Relaxed structures: amorphous Ga43Sn26In25W6 oxide

A learned potential made each cell by melting and quenching, and DFT then relaxed it at 0 K.

A cell of the glass, with its volume free (Ga16In10O65Sn10W2), relaxed in r2SCAN+rVV10:
103
Lattice="11.081 0 0 0 11.081 0 0 0 11.081" pbc="T T T"
O 2.011 9.81 0.105
Ga 0.979 0.341 0.2
Sn 10.094 6.069 0.219
O 6.403 9.771 0.246
O 4.12 5.009 0.337
Sn 3.393 3.004 0.392
O 10.763 8.064 0.421
In 8.376 3.334 0.677
In 5.916 0.693 0.924
O 5.957 6.836 0.885
O 10.466 2.339 1.148
O 3.172 7.588 1.225
O 0.493 5.507 1.424
O 5.12 2.602 1.536
O 8.665 5.256 1.506
Ga 6.682 8.453 1.491
Ga 3.04 9.353 1.626
Ga 4.334 6.298 1.694
O 4.099 10.892 1.686
O 8.414 7.861 1.83
O 0.446 11.037 1.976
O 8.93 10.856 2.109
O 2.611 3.217 2.228
In 10.107 9.099 2.208
W 10.096 1.159 2.409
O 8.428 2.312 2.641
O 6.276 0.608 3.045
O 4.785 5.137 3.015
Ga 8.363 6.343 2.961
O 5.791 8.975 2.999
Sn 4.286 3.101 3.313
Sn 0.583 5.88 3.322
O 0.372 8.002 3.426
O 2.903 9.552 3.516
Sn 4.609 10.703 3.693
O 2.432 6.269 3.968
O 10.487 1.495 4.117
O 6.993 6.66 4.118
O 9.786 6.129 4.162
Sn 7.393 1.723 4.279
O 9.019 9.024 4.267
O 6.176 3.373 4.363
O 4.091 1.472 4.551
O 0.86 4.322 4.736
In 6.995 8.836 4.703
Sn 5.528 5.458 4.828
In 2.667 8.186 5.024
Sn 10.368 7.979 5.239
O 3.866 3.998 5.288
O 4.97 9.704 5.398
O 7.23 0.119 5.533
O 8.602 2.828 5.526
Ga 2.383 5.181 5.529
O 4.293 6.792 5.629
In 10.713 2.932 5.662
O 0.598 9.59 5.792
O 0.831 6.969 5.999
O 0.836 1.251 6.288
Ga 4.306 2.334 6.333
Ga 7.45 3.761 6.625
O 6.477 5.374 6.552
O 6.711 8.4 6.765
O 9.386 7.897 7
Sn 5.997 10.529 7.026
O 2.844 8.382 7.131
W 0.528 10.818 7.13
O 4.439 0.633 7.184
O 6.011 2.761 7.193
O 2.274 5.43 7.39
O 8.713 4.781 7.526
In 4.737 7.611 7.54
O 3 2.596 7.647
In 7.831 6.659 7.553
O 0.086 3.483 7.7
Ga 1.506 7.253 7.736
O 9.917 10.988 7.664
Ga 1.812 3.815 8.21
O 1.764 10.884 8.421
O 0.442 8.752 8.588
O 5.157 9.413 8.617
O 6.956 0.249 8.655
O 8.663 2.323 8.665
Ga 9.699 3.865 8.755
Ga 9.753 8.338 8.802
In 3.379 0.921 8.941
O 4.633 6.17 9.089
In 6.513 2.422 9.214
Sn 8.863 0.45 9.439
O 9.712 6.611 9.424
O 6.986 7.263 9.382
O 8.547 9.487 9.527
O 1.799 6.922 9.63
Ga 6.698 9.147 9.621
O 2.288 4.071 9.969
Ga 3.112 5.732 10.025
O 4.765 1.824 10.208
O 6.902 4.236 10.3
Ga 6.078 5.889 10.325
O 10.532 0.096 10.375
Ga 1.105 8.461 10.385
O 9.908 4.204 10.506
O 2.236 1.505 10.709
O 7.632 1.475 10.961

A cell of the glass, with its volume free (Ga17In9O65Sn10W2), relaxed in r2SCAN+rVV10:
103
Lattice="10.8566 0 0 0 10.8566 0 0 0 10.8566" pbc="T T T"
Sn 7.039 0.648 0.03
In 6.428 4.297 0.082
O 0.771 6.941 0.194
O 5.957 6.266 0.262
O 8.711 4.789 0.428
O 9.106 7.857 0.479
O 0.655 10.371 0.459
O 5.158 0.628 0.812
Ga 4.24 2.27 0.928
Sn 10.014 0.708 1.149
In 1.323 3.173 1.113
O 3.178 9.338 1.071
Sn 10.008 6.15 1.222
In 7.121 7.734 1.219
In 1.342 8.594 1.533
O 8.144 1.455 1.57
W 4.791 9.705 1.681
O 6.89 9.863 1.741
O 5.767 3.291 1.906
O 0.506 4.9 2.152
O 3.058 2.53 2.299
O 0.185 1.93 2.411
O 5.265 8.002 2.439
O 8.26 6.2 2.513
Ga 7.18 2.51 2.726
O 10.815 7.391 2.733
O 9.618 10.526 2.963
O 3.289 5.165 3.204
O 2.491 7.572 3.299
O 4.358 10.434 3.258
Ga 1.403 5.976 3.441
O 1.122 9.789 3.465
O 8.226 3.742 3.66
Ga 10.258 8.873 3.748
In 7.621 10.243 3.671
Ga 3.679 3.423 3.76
O 6.06 5.856 3.842
O 6.807 1.228 3.923
Sn 4.285 6.819 3.853
O 8.359 8.363 4.002
In 0.494 0.928 4.1
W 7.773 5.413 4.117
In 2.841 9.639 4.733
O 2.258 0.748 5.141
O 4.747 2.567 5.1
O 2.332 3.376 5.067
O 4.472 8.412 5.081
O 9.045 6.115 5.195
O 0.988 5.82 5.263
Ga 5.938 1.081 5.536
O 10.245 8.874 5.629
O 4.051 5.869 5.723
O 6.891 10.182 5.737
O 6.931 4.596 5.914
Ga 8.637 7.977 5.874
O 10.438 0.885 5.977
Ga 5.729 8.853 6.342
O 4.542 0.173 6.446
Sn 3.199 1.965 6.386
O 9.899 3.705 6.383
Sn 2.373 4.903 6.403
O 6.951 7.44 6.436
O 1.888 9.268 6.587
O 7.106 1.898 6.754
Ga 5.322 5.011 6.773
Ga 8.115 3.456 6.903
In 10.455 5.604 7.086
Sn 0.088 10.073 7.119
Ga 10.835 2.231 7.287
O 1.599 3.158 7.494
O 3.911 4.015 7.508
O 9.262 7.204 7.635
O 1.597 6.21 7.814
O 8.926 10.01 7.808
Ga 7.891 0.675 7.899
O 4.829 8.781 7.989
Ga 7.544 6.456 8.06
O 0.729 0.723 8.346
O 3.676 1.593 8.289
O 9.168 2.111 8.26
O 5.733 5.936 8.327
In 2.404 8.315 8.306
O 8.06 4.636 8.394
Ga 4.541 10.739 8.391
O 0.259 8.85 8.81
O 6.387 0.218 8.988
Ga 3.21 3.142 9.247
O 10.645 4.922 9.178
O 7.37 7.835 9.32
O 3.029 10.071 9.314
Sn 9.194 8.749 9.463
Sn 5.18 7.437 9.596
Ga 1.503 5.823 9.727
O 3.215 7.025 9.691
Sn 9.265 3.54 9.794
Ga 1.694 0.333 9.918
O 7.436 2.581 10.199
O 4.739 3.27 10.317
O 2.23 4.3 10.368
O 8.81 10.563 10.53
O 2.542 1.783 10.708
O 10.528 2.311 10.783
O 5.52 8.946 10.837

A cell of the glass, with its volume free (Ga15In9O63Sn9W3), relaxed in r2SCAN+rVV10:
99
Lattice="10.95 0 0 0 10.95 0 0 0 10.95" pbc="T T T"
Sn 5.499 6.348 0.058
O 3.74 10.877 0.056
O 4.645 8.298 0.184
W 8.664 7.955 0.518
O 10.051 9.216 0.455
O 7.08 7.121 0.927
O 1.974 7.538 1.043
O 0.29 2.434 1.095
O 7.033 2.623 1.183
O 2.245 4.54 1.175
O 1.203 10.658 1.299
Ga 0.638 8.8 1.412
O 9.702 6.799 1.462
Sn 5.236 1.895 1.608
O 5.985 10.926 1.569
O 8.978 0.629 1.711
O 4.689 5.809 1.832
Ga 2.99 10.938 1.754
Ga 10.813 0.85 1.933
O 3.334 1.742 2.204
Ga 0.766 4 2.165
Ga 2.657 6.126 2.186
O 9.85 4.084 2.311
O 8.172 8.783 2.391
In 8.246 2.922 2.832
Ga 9.206 5.688 2.843
O 0.884 5.771 2.928
O 7.482 4.905 3.049
Sn 7.594 10.594 2.975
O 0.372 8.74 3.206
O 3.137 9.92 3.237
Ga 5.795 5.579 3.336
O 5.489 2.53 3.492
O 10.945 0.755 3.801
O 1.531 3.326 3.754
O 3.086 7.09 3.757
O 6.281 7.292 3.937
In 4.606 8.638 3.929
O 7.716 1.345 4.035
In 3.518 2.883 4.153
Ga 8.042 7.958 4.16
O 5.954 10.213 4.255
O 4.44 4.857 4.412
O 9.368 6.689 4.386
In 1.38 10.143 4.417
In 0.638 7.025 4.509
O 8.461 9.687 4.759
O 9.575 3.143 4.876
Sn 0.466 2.289 5.03
Ga 6.265 1.93 5.14
O 2.27 1.073 5.165
Ga 3.652 6.239 5.473
O 7.075 3.587 5.753
O 0.914 8.647 5.784
O 4.076 8.113 5.888
Ga 6.998 10.005 5.872
O 4.555 2.587 6
O 1.883 5.744 5.967
W 8.861 3.941 6.492
O 10.434 4.951 6.547
O 6.547 0.696 6.571
O 6.941 8.374 6.634
O 1.234 2.864 6.785
Ga 5.461 4.053 6.846
O 4.931 5.805 6.887
Ga 2.54 1.431 7.014
O 7.984 5.238 7.494
O 9.192 2.649 7.56
Sn 5.236 7.955 7.555
O 1.531 10.888 7.616
W 1.138 5.05 7.653
In 1.56 8.79 7.676
Ga 5.543 0.938 8.15
O 2.704 4.428 8.242
O 6.013 2.954 8.267
O 1.037 6.7 8.348
O 3.394 7.985 8.344
O 3.744 1.207 8.35
O 5.406 9.898 8.562
Ga 7.679 6.166 8.988
O 0.099 4.323 9.069
O 6.143 7.162 9.161
In 1.982 0.233 9.691
O 10.627 0.619 9.84
O 6.554 0.906 9.845
O 1.8 2.292 9.839
O 8.93 7.198 9.812
O 1.503 9.123 9.818
Sn 10.768 2.601 10.022
Sn 6.799 3.006 10.125
O 8.767 2.512 10.192
O 3.715 5.887 10.223
Sn 2.875 7.729 10.23
In 3.055 3.85 10.316
O 6.905 4.99 10.267
In 8.697 0.332 10.519
Sn 5.604 10.03 10.581
O 7.589 9.52 10.722
O 4.841 2.993 10.903

A cell of the glass, with its volume free (Ga16In10O65Sn10W2), relaxed in r2SCAN+rVV10:
103
Lattice="10.9005 0 0 0 10.9005 0 0 0 10.9005" pbc="T T T"
O 4.941 2.394 0.191
O 0.471 3.868 0.159
O 2.056 7.085 0.216
Ga 1.363 0.147 0.401
O 6.969 6.319 0.388
W 9.732 4.677 0.582
O 7.619 9.743 0.91
O 0.36 9.716 1.228
O 7.407 1.904 1.403
Ga 9.346 9.792 1.553
W 5.691 2.196 1.829
O 10.017 2.627 1.779
O 2.559 4.204 1.815
Sn 5.568 6.186 1.766
O 4.902 8.24 1.75
O 5.11 0.325 1.913
O 1.87 1.15 1.872
Ga 6.108 9.686 1.892
Sn 1.069 2.95 2.093
O 5.703 4.127 2.182
O 9.749 5.223 2.267
O 9.525 8.132 2.426
O 4.008 6.239 3.05
O 2.473 9.099 2.963
O 4.218 2.221 3.127
In 0.58 8.368 3.132
O 9.27 10.88 3.092
Sn 8.771 1.91 3.193
In 3.297 0.255 3.267
O 6.806 6.612 3.27
O 6.961 9.275 3.468
In 3.937 4.215 3.616
Ga 3.892 8.063 3.612
O 6.787 1.955 3.696
Ga 8.235 7.832 3.747
O 0.957 6.416 3.93
O 0.691 3.54 3.966
Ga 10.382 5.175 4.183
O 8.878 3.691 4.337
O 4.518 9.697 4.276
In 7.359 5.077 4.503
O 9.061 6.4 4.624
O 10.846 9.285 4.873
O 2.469 1.329 4.981
O 9.888 1.493 5
O 5.628 3.93 5.069
Ga 9.383 10.54 5.234
Ga 2.168 6.226 5.307
Sn 6.26 9.859 5.286
O 2.78 4.484 5.377
O 3.658 7.304 5.416
Ga 6.421 1.927 5.54
Ga 1.704 2.955 5.454
O 8.194 8.752 5.502
O 7.628 0.361 5.661
O 5.121 0.637 5.96
O 10.505 4.719 6.136
Sn 9.564 2.925 6.345
Ga 3.317 0.557 6.424
O 7.045 5.84 6.427
O 5.859 8.504 6.723
O 2.359 9.837 6.717
O 7.477 2.933 6.795
O 1.36 7.003 6.787
Sn 0.499 8.881 6.76
O 0.82 2.447 6.971
Sn 5.613 4.497 7.029
O 10.173 10.484 6.997
Ga 4.275 7.631 7.168
Sn 7.795 7.659 7.169
O 4.273 3.04 7.26
Ga 0.009 5.9 7.518
O 9.836 7.428 7.537
O 4.699 6.003 8.007
O 3.152 0.808 8.285
O 9.646 2.95 8.394
O 7.864 9.364 8.42
O 3.526 8.368 8.661
Ga 2.553 9.956 8.677
O 5.966 1.219 8.777
O 0.92 4.946 8.785
O 0.779 9.209 8.818
Sn 0.769 2.895 8.947
O 7.332 6.729 8.873
O 6.077 3.995 9.042
In 9.779 10.54 9.002
Sn 4.328 2.284 9.093
In 7.687 2.584 9.161
Ga 6.707 10.548 9.346
Ga 5.945 5.77 9.653
O 8.242 0.714 9.815
O 2.649 3.179 9.771
O 0.477 1.062 9.894
O 5.736 9.228 10.22
In 7.668 8.112 10.397
In 0.371 7.997 10.541
O 9.538 9.01 10.49
O 9.99 6.204 10.593
O 2.763 10.116 10.576
In 2.483 5.077 10.737
In 3.871 8.288 10.749
O 8.307 3.91 10.784
O 4.457 5.988 10.842

A cell of the glass, with its volume free (Ga17In9O65Sn10W2), relaxed in r2SCAN+rVV10:
103
Lattice="10.787 0 0 0 10.787 0 0 0 10.787" pbc="T T T"
O 7.408 2.608 0.043
O 7.676 5.452 0.013
Sn 1.516 9.494 0.046
O 2.471 7.685 0.243
O 10.22 2.898 0.385
Ga 9.239 9.639 0.854
O 10.327 6.353 1.021
O 3.256 10.174 0.961
O 7.546 10.524 0.984
Ga 8.515 6.698 1.123
In 4.278 8.324 1.093
In 6.29 3.966 1.155
O 0.18 9.986 1.461
O 4.638 2.841 1.685
O 2.074 2.388 1.802
O 4.946 5.45 1.922
Ga 9.384 2.705 1.973
Sn 3.174 4.209 2.079
In 3.652 1.048 2.186
O 6.091 8.427 2.201
O 7.973 3.875 2.419
Ga 0.441 6.715 2.535
O 1.687 5.415 2.612
O 8.942 8.948 2.73
Ga 7.132 9.907 2.666
O 9.263 1.091 2.833
O 7.708 6.49 2.838
O 5.53 0.302 2.896
O 3.832 7.571 3.055
O 1.152 8.269 3.18
Sn 5.683 6.743 3.259
Ga 10.708 9.709 3.38
O 10.288 3.528 3.512
O 10.078 6.139 3.847
Ga 8.673 4.588 4.029
O 3.118 4.096 4.167
O 0.65 0.369 4.315
Ga 8.709 7.399 4.344
O 3.452 0.9 4.368
Ga 2.603 7.874 4.355
O 7.378 10.648 4.352
Sn 9.948 1.756 4.607
In 1.046 4.639 4.58
W 5.593 0.481 4.793
O 5.608 2.317 4.897
O 5.686 5.598 4.904
O 8.329 3.005 5.126
O 9.891 8.789 5.116
O 4.868 9.692 5.207
O 7.161 8.146 5.299
O 0.943 2.541 5.397
O 8.188 5.806 5.396
O 1.554 6.638 5.533
O 2.111 9.343 5.488
In 4.549 3.89 5.66
O 3.973 7.384 5.743
W 2.195 1.21 5.77
O 10.581 4.71 6.334
In 8.227 9.853 6.271
O 9.332 0.977 6.387
Sn 5.923 6.973 6.427
O 6.603 0.556 6.512
O 3.052 2.626 6.569
Sn 0.547 8.37 6.571
Ga 3.644 9.203 6.685
Sn 7.572 2.398 6.88
O 3.748 0.284 7.023
Ga 8.988 5.626 7.041
Ga 2.829 6.462 6.985
O 1.233 0.447 7.061
O 4.378 5.332 7.333
O 9.829 7.223 7.511
O 5.678 2.825 7.608
O 5.104 8.469 7.624
O 10.178 9.642 7.67
O 8.282 4.095 7.82
O 2.247 8.094 7.762
Ga 0.495 4.222 7.901
O 7.105 6.491 7.964
Ga 4.632 1.384 8.208
O 2.058 5.227 8.266
O 7.755 9.292 8.318
Sn 10.462 0.719 8.382
O 8.492 1.691 8.584
O 0.435 2.584 8.672
Ga 9.352 8.427 8.973
Ga 6.06 9.15 8.993
Sn 3.732 4.282 9.083
O 10.363 5.172 9.228
O 5.72 0.207 9.366
O 3.487 2.346 9.366
Ga 6.404 6.246 9.649
O 1.262 0.385 9.791
In 8.885 3.803 9.817
O 0.266 8.263 9.819
O 9.391 10.685 10.027
Sn 7.539 0.788 10.097
O 5.317 4.827 10.052
In 1.037 6.283 10.243
O 5.612 7.849 10.244
In 1.453 2.375 10.599
O 8.51 8.136 10.716
O 2.453 4.527 10.776

A cell of the glass, with its volume free (Ga15In9O63Sn9W3), relaxed in r2SCAN+rVV10:
99
Lattice="10.7354 0 0 0 10.7354 0 0 0 10.7354" pbc="T T T"
Ga 0.539 4.521 0.096
Sn 1.968 7.402 0.265
O 4.032 8.359 0.331
O 8.837 8.367 0.624
O 5.254 6.143 0.817
O 0.17 1.226 0.919
O 5.508 3.402 0.87
O 1.173 9.281 0.973
Ga 4.884 1.705 1.059
O 8.167 1.697 1.181
O 3.193 0.973 1.335
O 7.594 4.811 1.442
Ga 1.869 2.303 1.548
O 0.353 4.35 2.004
Ga 5.772 4.842 2.004
O 2.728 6.601 1.957
Ga 4.542 7.47 1.999
O 5.923 0.719 2.172
O 6.179 8.542 2.288
Sn 8.163 8.229 2.389
Sn 9.182 4.726 2.624
O 3.034 3.386 2.661
In 0.46 10.285 2.657
O 9.501 6.721 2.804
O 9.076 9.979 3.021
O 3.832 8.931 3.06
In 7.789 1.228 3.164
In 1.926 5.151 3.226
Ga 5.412 10.047 3.249
O 1.173 1.488 3.263
O 9.174 2.881 3.411
O 5.229 5.977 3.378
In 2.902 2.031 4.436
O 7.989 5.219 4.353
O 7.771 7.849 4.397
O 1.598 9.739 4.445
O 4.193 0.279 4.501
O 6.653 2.392 4.519
O 6.852 10.529 4.476
O 0.343 5.744 4.632
O 2.685 7.036 4.734
Ga 9.473 6.75 4.805
In 10.612 2.431 4.888
W 3.172 8.706 4.862
O 1.639 3.715 4.98
Sn 6.3 6.549 4.998
O 9.921 0.463 5.145
Ga 8.612 9.748 5.133
O 5.085 8.304 5.327
O 10.075 8.483 5.324
Ga 7.499 3.728 5.427
Ga 5.575 1.174 5.483
O 4.333 2.671 5.803
O 6.022 4.772 6.013
Ga 0.726 10.536 6.008
O 9.078 3.174 6.167
Sn 1.344 5.225 6.345
O 1.484 1.477 6.4
O 2.876 9.142 6.592
O 3.413 5.109 6.713
O 9.465 6.246 6.678
O 7.907 9.761 6.816
O 6.819 7.112 6.862
O 5.362 0.184 7.066
Ga 10.344 7.96 7.142
Sn 6.107 9.002 7.144
O 1.269 6.984 7.244
W 4.681 3.896 7.284
O 6.2 2.673 7.495
O 0.278 9.662 7.51
O 0.778 4.018 7.858
Ga 2.746 7.78 8.025
In 9.453 3.438 8.131
Ga 8.132 6.546 8.081
O 4.599 8.092 8.174
O 3.546 2.925 8.315
Sn 1.674 2.254 8.494
Sn 6.332 0.995 8.662
O 8.171 4.853 8.734
O 9.277 7.954 8.68
O 10.44 1.722 8.845
O 5.39 4.863 8.817
O 6.645 9.79 9.106
O 2.046 0.525 9.323
O 7.807 2.16 9.425
O 1.983 8.714 9.428
O 3.046 6.389 9.454
O 6.956 7.165 9.548
In 0.366 9.993 9.544
Sn 5.006 6.773 9.675
Ga 8.03 8.785 9.822
O 4.942 0.973 10.071
O 9.172 10.589 10.063
In 6.999 4.072 10.197
O 9.68 3.519 10.544
In 3.375 10.253 10.516
O 1.763 3.175 10.553
O 0.414 6.274 10.574
W 9.42 1.605 10.672
